Fr2Zn2Te3 (C2/m)

The starting structure is a guess, made by putting other elements into a known structure and scaling its cell.

Method
Our DFT code relaxed the cell in HSE06, with our DFT code's soft PAW datasets, plane waves to 480 eV, Gaussian smearing of 0.02 eV. That geometry also served for PBEsol+U (VASP; U = 5 eV on Zn d). A copy was also relaxed with r2SCAN (our DFT code) and the machine-learned potential PET-MAD-S 1.6.

Computing times, on virtual CPUs of a shared AMD EPYC server
Method | k-points | One run
HSE06 (our DFT code) | 6×4×3 | 82 s on 4 CPUs
HSE06 (VASP) | 4×2×2 | not given
r2SCAN (our DFT code) | 6×4×3 | 1.8 min on 1 CPU
PBEsol+U (VASP) | 6×4×3 | not given
mBEEF (VASP) | 6×4×3 | not given
r2SCAN+D3(BJ) (our DFT code) | 6×4×3 | 54 s on 1 CPU
HSE12s (VASP) | 4×2×2 | not given
PET-MAD-S 1.6 | n/a | under 1 s on 1 CPU
One run is the wall time to compute the 7-atom cell from scratch, at fixed geometry with those k-points, plus any analysis of its bands, orbitals and charges, which differs between methods. Semilocal runs correct the energies, forces and stresses of HSE06 (VASP) for a coarse k-mesh, and a single run's time leaves them out.

Spin-orbit coupling is left out of the properties listed below, though the crystal holds Te.

Structure
data_Fr2Zn2Te3
_symmetry_space_group_name_H-M 'C2/m'
_symmetry_Int_Tables_number 12
_cell_length_a 15.187
_cell_length_b 4.545
_cell_length_c 9.665
_cell_angle_alpha 90
_cell_angle_beta 123.98
_cell_angle_gamma 90
loop_
_atom_site_label
_atom_site_fract_x
_atom_site_fract_y
_atom_site_fract_z
Zn1 0.1918 0 0.061
Te1 0 0 0
Te2 0.1954 0 0.7792
Fr1 0.5654 0 0.3486

Zn has 4 Te at 2.63 to 2.76 Å.

Properties
Property | Method and value
Band gap (eV) | HSE06 gives 1.37, r2SCAN gives 0.86, PBEsol+U gives 0.61
Formation energy (eV/atom) | HSE06 gives −0.813, r2SCAN gives −0.836, PET-MAD-S 1.6 gives −0.852
Volume per atom (Å³) | HSE06 gives 39.51, r2SCAN gives 39.15, PET-MAD-S 1.6 gives 39.74
Bulk modulus (GPa) | PET-MAD-S 1.6 gives 18
Harmonic-mean electron mass (m_e) | r2SCAN gives 0.361, PBEsol+U gives 0.360
Shear modulus (GPa) | PET-MAD-S 1.6 gives 10

In HSE06 the gap is direct; the valence edge is mainly Te p.

Stability
At 0 K, PBEsol in our DFT code finds it unstable, with imaginary vibration at the zone centre (down to 29i cm⁻¹).